Relaxed structures from a DFT study of the etch step (*O)3SiF + HF(g) + HF(g) → (*O)2SiF2 + *OH + HF(g) (HF breaking the Si-O back bond, with a second HF as the proton's relay) on amorphous SiO2 with 1.4 free OH per nm²

They can include metastable forms, forms that only their symmetry keeps from distorting, and reference structures, such as a clean host or a free molecule. Many lattices were held, and may come from another functional. Learned potentials proposed many of the starting structures, and made any amorphous part.

A slab (3 F, 9 H, 57 O and 29 Si atoms), relaxed in r2SCAN+rVV10 with the first 34 atoms held:
98
Lattice="12.0481 0 0 -0.1842 12.0409 0 0 0 27.5" pbc="T T F"
H 6.495 8.504 6
H 1.397 2.37 6.221
H 5.891 4.253 6.189
H 11.44 11.547 6.235
O 0.269 11.591 6.618
O 0.771 2.226 6.933
O 8.161 3.645 7.092
H 10.633 4.226 7.212
Si 6.606 3.958 7.436
Si 6.571 8.685 7.449
Si 0.771 0.764 7.654
O 7.192 10.182 7.743
H 2.94 4.14 7.884
Si 9.444 3.98 8.027
O 5.941 2.668 8.148
O 7.549 7.546 8.092
O 5.076 8.57 8.086
O 2.237 0.405 8.21
O 6.488 5.182 8.481
O 9.145 0.083 8.704
O 11.695 0.874 8.784
O 9.067 5.368 8.81
O 3.884 10.753 8.875
O 9.703 2.679 8.951
Si 7.654 6.183 8.968
Si 7.948 10.878 9
Si 3.326 0.06 9.347
Si 10.2 1.178 9.301
Si 4.285 9.267 9.312
O 8.806 9.659 9.647
O 2.968 8.441 9.835
O 6.863 11.426 10.101
O 5.329 9.28 10.562
O 2.308 11.819 10.685
Si 2.974 4.292 9.354
O 3.062 5.886 9.517
Si 5.337 2.51 9.633
O 4.486 1.143 9.651
O 4.334 3.704 10.007
O 1.746 3.626 10.2
O 6.591 2.655 10.647
O 7.393 6.399 10.554
Si 2.86 7.039 10.603
O 10.442 1.063 10.872
O 1.404 6.8 11.273
Si 9.12 9.53 11.276
O 9.175 3.245 11.54
O 4.099 7.115 11.661
O 10.54 10.157 11.721
Si 7.068 11.621 11.682
Si 7.732 2.535 11.758
Si 1.373 3.315 11.764
O 9.016 7.997 11.784
O 8.087 0.953 11.892
Si 10.458 2.288 11.923
O 11.813 3.143 11.866
Si 7.732 7.022 12.005
Si 5.042 8.42 11.955
O 7.973 10.351 12.085
Si 2.031 0.289 12.166
O 2.1 1.929 12.231
O 6.452 7.875 12.52
O 0.311 11.912 12.496
O 5.783 11.891 12.641
O 1.788 4.626 12.663
Si 1.206 6.162 12.758
O 4.301 9.382 13.009
Si 11.343 10.752 13.012
O 8.056 5.894 13.14
O 7.228 3.043 13.189
O 10.205 1.59 13.338
O 11.738 6.111 13.336
O 2.822 11.63 13.259
O 0.225 9.551 13.567
O 1.942 7.299 13.685
Si 3.598 10.423 14.031
O 10.252 11.319 14.136
Si 9.327 0.508 14.225
Si 6.252 0.052 14.274
O 7.689 11.704 14.326
Si 1.194 8.564 14.427
Si 7.521 2.625 14.726
Si 8.3 5.691 14.73
O 6.239 1.573 14.942
Si 11.434 6.306 14.945
O 2.464 9.548 14.876
O 4.846 11.16 14.869
O 9.804 6.141 15.127
O 8.803 1.746 15.236
O 7.863 4.164 15.314
O 0.079 7.764 15.364
F 7.323 6.634 15.523
O 0.118 5.115 15.725
H 11.852 4.781 16.584
H 8.339 4.079 16.857
F 8.626 4.026 17.769
H 10.192 4.087 17.962
F 11.136 4.163 18.013

A slab (3 F, 9 H, 57 O and 29 Si atoms), relaxed in r2SCAN+rVV10 with the first 34 atoms held:
98
Lattice="12.0481 0 0 -0.1842 12.0409 0 0 0 27.5" pbc="T T F"
H 6.495 8.504 6
H 1.397 2.37 6.221
H 5.891 4.253 6.189
H 11.44 11.547 6.235
O 0.269 11.591 6.618
O 0.771 2.226 6.933
O 8.161 3.645 7.092
H 10.633 4.226 7.212
Si 6.606 3.958 7.436
Si 6.571 8.685 7.449
Si 0.771 0.764 7.654
O 7.192 10.182 7.743
H 2.94 4.14 7.884
Si 9.444 3.98 8.027
O 5.941 2.668 8.148
O 7.549 7.546 8.092
O 5.076 8.57 8.086
O 2.237 0.405 8.21
O 6.488 5.182 8.481
O 9.145 0.083 8.704
O 11.695 0.874 8.784
O 9.067 5.368 8.81
O 3.884 10.753 8.875
O 9.703 2.679 8.951
Si 7.654 6.183 8.968
Si 7.948 10.878 9
Si 3.326 0.06 9.347
Si 10.2 1.178 9.301
Si 4.285 9.267 9.312
O 8.806 9.659 9.647
O 2.968 8.441 9.835
O 6.863 11.426 10.101
O 5.329 9.28 10.562
O 2.308 11.819 10.685
Si 2.93 4.263 9.36
O 2.936 5.864 9.498
O 4.484 1.153 9.657
Si 5.347 2.524 9.667
O 4.315 3.716 9.994
O 1.715 3.577 10.229
O 7.348 6.457 10.525
Si 2.858 7.023 10.59
O 6.518 2.674 10.803
O 10.346 1.036 10.88
Si 9.234 9.539 11.226
O 1.442 6.811 11.365
O 4.174 7.022 11.557
O 10.687 10.09 11.644
O 9.078 3.171 11.726
O 9.07 8.012 11.711
Si 7.084 11.541 11.681
Si 1.321 3.247 11.788
O 11.759 3.041 11.926
Si 7.743 7.115 11.936
Si 5.03 8.374 11.908
Si 10.376 2.198 12.009
Si 7.606 2.522 12.004
O 8.155 10.405 12.043
O 7.919 0.925 12.07
Si 2.077 0.246 12.195
O 2.092 1.888 12.269
O 6.472 7.958 12.503
O 5.791 11.483 12.641
O 0.381 11.825 12.561
O 1.742 4.563 12.692
Si 1.268 6.125 12.83
O 4.105 9.221 12.907
O 8.116 5.997 13.029
Si 11.417 10.636 13
O 2.906 11.59 13.27
O 10.191 1.374 13.367
O 7.167 2.956 13.497
O 11.833 6.112 13.509
O 0.298 9.396 13.504
O 2.052 7.213 13.777
Si 3.61 10.304 13.995
O 10.298 11.116 14.125
Si 9.31 0.265 14.232
Si 6.118 11.66 14.261
Si 1.311 8.531 14.437
O 7.735 11.341 14.354
Si 8.637 5.852 14.532
F 9.242 4.399 14.666
O 6.109 1.092 14.884
O 9.819 6.879 14.943
O 2.493 9.532 14.923
O 4.916 10.741 14.879
Si 7.296 2.218 14.98
Si 11.405 6.58 15.021
O 8.714 1.425 15.257
F 7.453 6.055 15.533
O 0.287 7.828 15.515
O 11.565 5.367 16.118
O 7.002 3.248 16.166
H 7.76 3.613 16.644
H 0.347 5.312 16.601
H 10.223 4.63 16.909
F 9.449 4.357 17.379

A slab (3 F, 9 H, 57 O and 29 Si atoms), relaxed in r2SCAN+rVV10 with the first 34 atoms held:
98
Lattice="12.0481 0 0 -0.1842 12.0409 0 0 0 27.5" pbc="T T F"
H 6.495 8.504 6
H 1.397 2.37 6.221
H 5.891 4.253 6.189
H 11.44 11.547 6.235
O 0.269 11.591 6.618
O 0.771 2.226 6.933
O 8.161 3.645 7.092
H 10.633 4.226 7.212
Si 6.606 3.958 7.436
Si 6.571 8.685 7.449
Si 0.771 0.764 7.654
O 7.192 10.182 7.743
H 2.94 4.14 7.884
Si 9.444 3.98 8.027
O 5.941 2.668 8.148
O 7.549 7.546 8.092
O 5.076 8.57 8.086
O 2.237 0.405 8.21
O 6.488 5.182 8.481
O 9.145 0.083 8.704
O 11.695 0.874 8.784
O 9.067 5.368 8.81
O 3.884 10.753 8.875
O 9.703 2.679 8.951
Si 7.654 6.183 8.968
Si 7.948 10.878 9
Si 3.326 0.06 9.347
Si 10.2 1.178 9.301
Si 4.285 9.267 9.312
O 8.806 9.659 9.647
O 2.968 8.441 9.835
O 6.863 11.426 10.101
O 5.329 9.28 10.562
O 2.308 11.819 10.685
Si 2.976 4.305 9.355
O 3.039 5.896 9.545
Si 5.335 2.514 9.633
O 4.479 1.149 9.653
O 4.336 3.714 9.999
O 1.752 3.643 10.208
O 7.406 6.4 10.558
Si 2.851 7.054 10.629
O 6.575 2.659 10.658
O 10.461 1.058 10.864
O 1.404 6.816 11.335
Si 9.125 9.536 11.276
O 9.174 3.224 11.487
Si 7.738 2.526 11.745
O 4.089 7.137 11.686
O 10.545 10.166 11.728
Si 7.077 11.627 11.68
O 8.104 0.948 11.85
O 11.818 3.131 11.836
Si 1.374 3.314 11.762
O 9.03 8.003 11.778
Si 10.452 2.285 11.916
Si 7.752 7.021 12.015
Si 5.057 8.429 11.963
O 7.975 10.353 12.089
Si 2.045 0.297 12.167
O 2.112 1.938 12.232
O 6.463 7.874 12.517
O 0.331 11.915 12.51
O 1.753 4.621 12.697
O 5.812 11.922 12.661
Si 1.223 6.17 12.82
O 4.338 9.407 13.021
Si 11.366 10.747 13.012
O 7.265 3.008 13.19
O 8.103 5.921 13.155
O 10.222 1.508 13.295
O 2.854 11.654 13.255
H 10.834 4.801 13.399
O 11.751 6.114 13.455
O 0.273 9.542 13.528
O 1.957 7.297 13.749
F 10.264 4.115 13.763
Si 3.642 10.461 14.033
Si 9.371 0.476 14.227
O 10.292 11.281 14.173
Si 6.291 0.092 14.291
O 7.726 11.722 14.338
Si 1.24 8.609 14.444
Si 7.583 2.676 14.745
Si 8.331 5.701 14.76
O 2.505 9.587 14.881
O 4.879 11.201 14.88
O 6.32 1.596 14.99
Si 11.417 6.44 15.09
O 8.891 1.762 15.242
O 9.789 6.322 15.18
O 7.904 4.186 15.301
O 0.122 7.869 15.42
F 7.297 6.633 15.506
H 10.141 2.594 15.91
O 0.068 5.342 16.022
H 11.68 4.48 16.143
F 10.907 2.921 16.377

A slab (3 F, 9 H, 57 O and 29 Si atoms), relaxed in r2SCAN+rVV10 with the first 34 atoms held:
98
Lattice="12.0481 0 0 -0.1842 12.0409 0 0 0 27.5" pbc="T T F"
H 6.495 8.504 6
H 1.397 2.37 6.221
H 5.891 4.253 6.189
H 11.44 11.547 6.235
O 0.269 11.591 6.618
O 0.771 2.226 6.933
O 8.161 3.645 7.092
H 10.633 4.226 7.212
Si 6.606 3.958 7.436
Si 6.571 8.685 7.449
Si 0.771 0.764 7.654
O 7.192 10.182 7.743
H 2.94 4.14 7.884
Si 9.444 3.98 8.027
O 5.941 2.668 8.148
O 7.549 7.546 8.092
O 5.076 8.57 8.086
O 2.237 0.405 8.21
O 6.488 5.182 8.481
O 9.145 0.083 8.704
O 11.695 0.874 8.784
O 9.067 5.368 8.81
O 3.884 10.753 8.875
O 9.703 2.679 8.951
Si 7.654 6.183 8.968
Si 7.948 10.878 9
Si 3.326 0.06 9.347
Si 10.2 1.178 9.301
Si 4.285 9.267 9.312
O 8.806 9.659 9.647
O 2.968 8.441 9.835
O 6.863 11.426 10.101
O 5.329 9.28 10.562
O 2.308 11.819 10.685
Si 2.98 4.299 9.357
O 3.064 5.891 9.525
Si 5.334 2.507 9.629
O 4.488 1.139 9.654
O 4.339 3.701 10.003
O 1.751 3.636 10.207
O 6.598 2.635 10.639
O 7.394 6.396 10.554
Si 2.86 7.044 10.613
O 10.449 1.068 10.872
O 1.406 6.798 11.29
Si 9.12 9.519 11.273
O 9.177 3.24 11.555
Si 7.744 2.507 11.738
O 4.091 7.134 11.67
O 10.544 10.152 11.705
Si 7.07 11.61 11.682
Si 1.386 3.325 11.771
O 9.016 7.99 11.78
O 8.111 0.934 11.893
Si 10.474 2.292 11.922
O 11.821 3.15 11.875
Si 7.73 7.014 12.011
Si 5.047 8.42 11.96
O 7.976 10.346 12.089
Si 2.035 0.295 12.164
O 2.105 1.933 12.231
O 6.46 7.885 12.518
O 0.312 11.918 12.487
O 5.793 11.912 12.644
O 1.787 4.626 12.682
Si 1.216 6.165 12.78
H 5.867 4.159 13.033
F 5.205 4.82 13.038
O 4.319 9.399 13.013
Si 11.355 10.744 12.989
O 8.074 5.895 13.141
O 7.186 2.999 13.166
O 10.217 1.592 13.34
O 2.826 11.638 13.258
O 11.751 6.113 13.369
O 0.245 9.553 13.544
O 1.955 7.307 13.698
Si 3.604 10.432 14.03
O 10.251 11.305 14.11
Si 9.333 0.489 14.189
Si 6.252 0.066 14.278
O 7.692 11.72 14.332
Si 1.207 8.575 14.426
Si 7.513 2.654 14.738
Si 8.302 5.685 14.741
O 2.471 9.562 14.878
O 4.848 11.178 14.872
O 6.257 1.58 14.968
Si 11.437 6.342 14.978
O 9.814 6.132 15.12
O 8.823 1.755 15.225
O 7.854 4.166 15.257
O 0.087 7.8 15.371
F 7.336 6.649 15.522
H 10.076 2.55 15.848
O 0.132 5.268 15.911
H 11.755 4.406 16.044
F 10.888 2.882 16.228

A slab (3 F, 9 H, 57 O and 29 Si atoms), relaxed in r2SCAN+rVV10 with the first 34 atoms held:
98
Lattice="12.0481 0 0 -0.1842 12.0409 0 0 0 27.5" pbc="T T F"
H 6.495 8.504 6
H 1.397 2.37 6.221
H 5.891 4.253 6.189
H 11.44 11.547 6.235
O 0.269 11.591 6.618
O 0.771 2.226 6.933
O 8.161 3.645 7.092
H 10.633 4.226 7.212
Si 6.606 3.958 7.436
Si 6.571 8.685 7.449
Si 0.771 0.764 7.654
O 7.192 10.182 7.743
H 2.94 4.14 7.884
Si 9.444 3.98 8.027
O 5.941 2.668 8.148
O 7.549 7.546 8.092
O 5.076 8.57 8.086
O 2.237 0.405 8.21
O 6.488 5.182 8.481
O 9.145 0.083 8.704
O 11.695 0.874 8.784
O 9.067 5.368 8.81
O 3.884 10.753 8.875
O 9.703 2.679 8.951
Si 7.654 6.183 8.968
Si 7.948 10.878 9
Si 3.326 0.06 9.347
Si 10.2 1.178 9.301
Si 4.285 9.267 9.312
O 8.806 9.659 9.647
O 2.968 8.441 9.835
O 6.863 11.426 10.101
O 5.329 9.28 10.562
O 2.308 11.819 10.685
Si 2.973 4.293 9.354
O 3.059 5.886 9.519
Si 5.337 2.51 9.633
O 4.486 1.142 9.652
O 4.332 3.702 10.006
O 1.742 3.63 10.2
O 6.589 2.658 10.649
O 7.393 6.399 10.554
Si 2.858 7.04 10.604
O 10.445 1.066 10.872
O 1.403 6.803 11.277
Si 9.118 9.532 11.276
O 9.175 3.248 11.538
O 4.098 7.116 11.661
O 10.537 10.162 11.722
Si 7.068 11.624 11.682
Si 7.733 2.535 11.756
Si 1.373 3.318 11.764
O 9.015 7.999 11.785
O 8.089 0.954 11.883
Si 10.458 2.291 11.923
O 11.813 3.146 11.874
Si 7.732 7.023 12.005
Si 5.042 8.42 11.955
O 7.969 10.351 12.086
Si 2.03 0.292 12.165
O 2.101 1.931 12.229
O 6.45 7.873 12.521
O 0.31 11.916 12.496
O 5.784 11.899 12.64
O 1.79 4.627 12.665
Si 1.207 6.163 12.762
O 4.302 9.383 13.01
Si 11.342 10.755 13.011
O 8.058 5.896 13.14
O 7.232 3.038 13.19
O 10.204 1.59 13.336
O 11.741 6.109 13.343
O 2.821 11.631 13.258
O 0.227 9.553 13.562
O 1.943 7.3 13.689
Si 3.598 10.425 14.03
O 10.253 11.322 14.139
Si 9.33 0.511 14.227
Si 6.252 0.056 14.273
O 7.69 11.709 14.325
Si 1.193 8.567 14.426
Si 7.523 2.626 14.728
Si 8.301 5.692 14.73
O 6.241 1.576 14.947
O 2.464 9.55 14.876
O 4.846 11.163 14.868
Si 11.435 6.311 14.951
O 9.806 6.133 15.129
O 8.808 1.749 15.239
O 7.852 4.168 15.314
O 0.075 7.773 15.363
F 7.327 6.639 15.525
O 0.123 5.136 15.75
H 11.81 4.763 16.574
H 8.264 4.127 16.875
F 8.532 4.103 17.795
H 10.101 4.09 17.949
F 11.05 4.112 17.97

A slab (3 F, 9 H, 57 O and 29 Si atoms), relaxed in r2SCAN+rVV10 with the first 34 atoms held:
98
Lattice="12.0481 0 0 -0.1842 12.0409 0 0 0 27.5" pbc="T T F"
H 6.495 8.504 6
H 1.397 2.37 6.221
H 5.891 4.253 6.189
H 11.44 11.547 6.235
O 0.269 11.591 6.618
O 0.771 2.226 6.933
O 8.161 3.645 7.092
H 10.633 4.226 7.212
Si 6.606 3.958 7.436
Si 6.571 8.685 7.449
Si 0.771 0.764 7.654
O 7.192 10.182 7.743
H 2.94 4.14 7.884
Si 9.444 3.98 8.027
O 5.941 2.668 8.148
O 7.549 7.546 8.092
O 5.076 8.57 8.086
O 2.237 0.405 8.21
O 6.488 5.182 8.481
O 9.145 0.083 8.704
O 11.695 0.874 8.784
O 9.067 5.368 8.81
O 3.884 10.753 8.875
O 9.703 2.679 8.951
Si 7.654 6.183 8.968
Si 7.948 10.878 9
Si 3.326 0.06 9.347
Si 10.2 1.178 9.301
Si 4.285 9.267 9.312
O 8.806 9.659 9.647
O 2.968 8.441 9.835
O 6.863 11.426 10.101
O 5.329 9.28 10.562
O 2.308 11.819 10.685
Si 2.972 4.294 9.354
O 3.061 5.887 9.519
Si 5.336 2.51 9.632
O 4.487 1.142 9.653
O 4.33 3.701 10.006
O 1.74 3.634 10.201
O 6.59 2.659 10.644
O 7.397 6.399 10.555
Si 2.859 7.04 10.604
O 10.444 1.066 10.872
O 1.403 6.798 11.277
Si 9.12 9.532 11.276
O 9.174 3.248 11.542
O 4.098 7.116 11.661
O 10.54 10.163 11.717
Si 7.069 11.623 11.681
Si 7.731 2.537 11.754
Si 1.373 3.318 11.765
O 9.017 8 11.786
O 8.086 0.956 11.885
Si 10.457 2.289 11.925
O 11.813 3.144 11.878
Si 7.737 7.021 12.008
Si 5.044 8.419 11.955
O 7.972 10.353 12.085
Si 2.031 0.293 12.164
O 2.104 1.933 12.229
O 6.452 7.87 12.521
O 0.309 11.923 12.494
O 5.783 11.894 12.639
O 1.788 4.626 12.67
Si 1.206 6.164 12.764
O 4.304 9.382 13.009
Si 11.344 10.759 13.007
O 8.069 5.897 13.144
O 7.219 3.042 13.185
O 10.2 1.59 13.338
O 11.741 6.107 13.349
O 2.821 11.632 13.257
O 0.235 9.561 13.553
O 1.943 7.305 13.686
Si 3.6 10.426 14.028
O 10.251 11.318 14.134
Si 9.329 0.508 14.227
Si 6.251 0.052 14.27
O 7.688 11.704 14.324
Si 1.198 8.575 14.42
Si 7.514 2.623 14.72
Si 8.32 5.678 14.731
O 6.233 1.573 14.939
O 2.467 9.553 14.876
O 4.847 11.16 14.868
Si 11.459 6.32 14.965
O 9.836 6.08 15.131
O 8.794 1.743 15.234
O 7.875 4.154 15.312
O 0.078 7.79 15.36
F 7.36 6.637 15.528
O 0.214 5.268 15.867
H 11.96 4.353 16
F 11.337 2.794 16.414
H 8.681 3.91 16.734
H 10.533 3.023 16.867
F 9.23 3.696 17.486

A slab (2 F, 8 H, 57 O and 29 Si atoms), relaxed in r2SCAN+rVV10 with the first 34 atoms held:
96
Lattice="12.0481 0 0 -0.1842 12.0409 0 0 0 27.5" pbc="T T F"
H 6.495 8.504 6
H 1.397 2.37 6.221
H 5.891 4.253 6.189
H 11.44 11.547 6.235
O 0.269 11.591 6.618
O 0.771 2.226 6.933
O 8.161 3.645 7.092
H 10.633 4.226 7.212
Si 6.606 3.958 7.436
Si 6.571 8.685 7.449
Si 0.771 0.764 7.654
O 7.192 10.182 7.743
H 2.94 4.14 7.884
Si 9.444 3.98 8.027
O 5.941 2.668 8.148
O 7.549 7.546 8.092
O 5.076 8.57 8.086
O 2.237 0.405 8.21
O 6.488 5.182 8.481
O 9.145 0.083 8.704
O 11.695 0.874 8.784
O 9.067 5.368 8.81
O 3.884 10.753 8.875
O 9.703 2.679 8.951
Si 7.654 6.183 8.968
Si 7.948 10.878 9
Si 3.326 0.06 9.347
Si 10.2 1.178 9.301
Si 4.285 9.267 9.312
O 8.806 9.659 9.647
O 2.968 8.441 9.835
O 6.863 11.426 10.101
O 5.329 9.28 10.562
O 2.308 11.819 10.685
Si 2.926 4.265 9.358
O 2.943 5.865 9.488
O 4.484 1.15 9.654
Si 5.341 2.524 9.662
O 4.31 3.713 9.994
O 1.708 3.584 10.225
O 7.363 6.45 10.532
Si 2.86 7.021 10.584
O 6.517 2.667 10.788
O 10.328 1.035 10.883
Si 9.239 9.543 11.225
O 1.44 6.814 11.347
O 4.179 7.015 11.549
O 10.69 10.102 11.634
O 9.065 3.17 11.724
O 9.071 8.019 11.719
Si 7.079 11.536 11.68
Si 1.312 3.254 11.785
O 11.75 3.04 11.916
Si 7.751 7.114 11.944
Si 5.028 8.369 11.905
Si 10.367 2.201 12.011
Si 7.591 2.527 11.997
O 8.164 10.415 12.043
O 7.89 0.926 12.102
Si 2.072 0.253 12.193
O 2.089 1.896 12.261
O 6.471 7.947 12.504
O 5.783 11.439 12.628
O 0.37 11.847 12.557
O 1.721 4.574 12.687
Si 1.247 6.139 12.814
O 4.092 9.209 12.9
Si 11.406 10.656 12.996
O 8.136 6.005 13.051
O 2.9 11.588 13.265
O 10.175 1.391 13.375
O 7.123 2.991 13.475
O 11.804 6.161 13.465
O 0.292 9.423 13.498
O 2.033 7.224 13.764
Si 3.595 10.295 13.986
O 10.273 11.133 14.11
Si 9.274 0.279 14.22
Si 6.102 11.626 14.247
Si 1.292 8.542 14.429
O 7.719 11.323 14.363
Si 8.709 5.788 14.524
F 9.284 4.326 14.64
O 6.06 1.068 14.827
Si 7.213 2.219 14.94
O 2.481 9.534 14.92
O 4.905 10.711 14.874
Si 11.455 6.55 15.028
O 9.849 6.816 14.998
O 8.637 1.445 15.222
F 7.506 5.88 15.549
O 0.271 7.854 15.509
O 11.755 5.316 16.026
O 6.825 3.193 16.147
H 6.964 4.142 16.095
H 0.457 5.386 16.619

A slab (2 F, 8 H, 57 O and 29 Si atoms), relaxed in r2SCAN+rVV10 with the first 34 atoms held:
96
Lattice="12.0481 0 0 -0.1842 12.0409 0 0 0 27.5" pbc="T T F"
H 6.495 8.504 6
H 1.397 2.37 6.221
H 5.891 4.253 6.189
H 11.44 11.547 6.235
O 0.269 11.591 6.618
O 0.771 2.226 6.933
O 8.161 3.645 7.092
H 10.633 4.226 7.212
Si 6.606 3.958 7.436
Si 6.571 8.685 7.449
Si 0.771 0.764 7.654
O 7.192 10.182 7.743
H 2.94 4.14 7.884
Si 9.444 3.98 8.027
O 5.941 2.668 8.148
O 7.549 7.546 8.092
O 5.076 8.57 8.086
O 2.237 0.405 8.21
O 6.488 5.182 8.481
O 9.145 0.083 8.704
O 11.695 0.874 8.784
O 9.067 5.368 8.81
O 3.884 10.753 8.875
O 9.703 2.679 8.951
Si 7.654 6.183 8.968
Si 7.948 10.878 9
Si 3.326 0.06 9.347
Si 10.2 1.178 9.301
Si 4.285 9.267 9.312
O 8.806 9.659 9.647
O 2.968 8.441 9.835
O 6.863 11.426 10.101
O 5.329 9.28 10.562
O 2.308 11.819 10.685
Si 2.925 4.264 9.358
O 2.941 5.865 9.488
O 4.484 1.151 9.654
Si 5.341 2.524 9.662
O 4.31 3.714 9.994
O 1.708 3.581 10.224
O 7.363 6.451 10.532
Si 2.859 7.021 10.584
O 6.516 2.669 10.789
O 10.328 1.035 10.883
Si 9.239 9.544 11.225
O 1.44 6.814 11.348
O 4.179 7.015 11.548
O 10.691 10.102 11.634
O 9.065 3.169 11.724
O 9.072 8.02 11.719
Si 7.08 11.536 11.68
Si 1.312 3.253 11.784
O 11.75 3.038 11.916
Si 7.752 7.114 11.944
Si 5.027 8.369 11.905
Si 10.367 2.2 12.011
Si 7.591 2.528 11.998
O 8.165 10.417 12.042
O 7.888 0.927 12.102
Si 2.072 0.252 12.193
O 2.09 1.895 12.261
O 6.47 7.947 12.504
O 5.783 11.438 12.628
O 0.371 11.847 12.559
O 1.724 4.573 12.684
Si 1.249 6.137 12.816
O 4.092 9.208 12.9
O 8.137 6.004 13.049
Si 11.406 10.655 12.997
O 2.9 11.587 13.265
O 10.174 1.389 13.374
O 7.125 2.992 13.477
O 11.806 6.155 13.466
O 0.292 9.422 13.499
O 2.033 7.225 13.764
Si 3.596 10.294 13.987
O 10.274 11.132 14.112
Si 9.275 0.278 14.221
Si 6.103 11.625 14.247
Si 1.292 8.541 14.43
O 7.719 11.322 14.364
Si 8.716 5.782 14.519
F 9.299 4.322 14.626
O 6.062 1.067 14.826
Si 7.215 2.218 14.941
O 2.481 9.534 14.92
O 4.906 10.712 14.875
Si 11.458 6.547 15.028
O 9.851 6.814 14.996
O 8.639 1.443 15.223
F 7.513 5.862 15.547
O 0.269 7.855 15.509
O 11.768 5.313 16.023
O 6.832 3.193 16.149
H 6.961 4.143 16.091
H 0.406 5.427 16.683
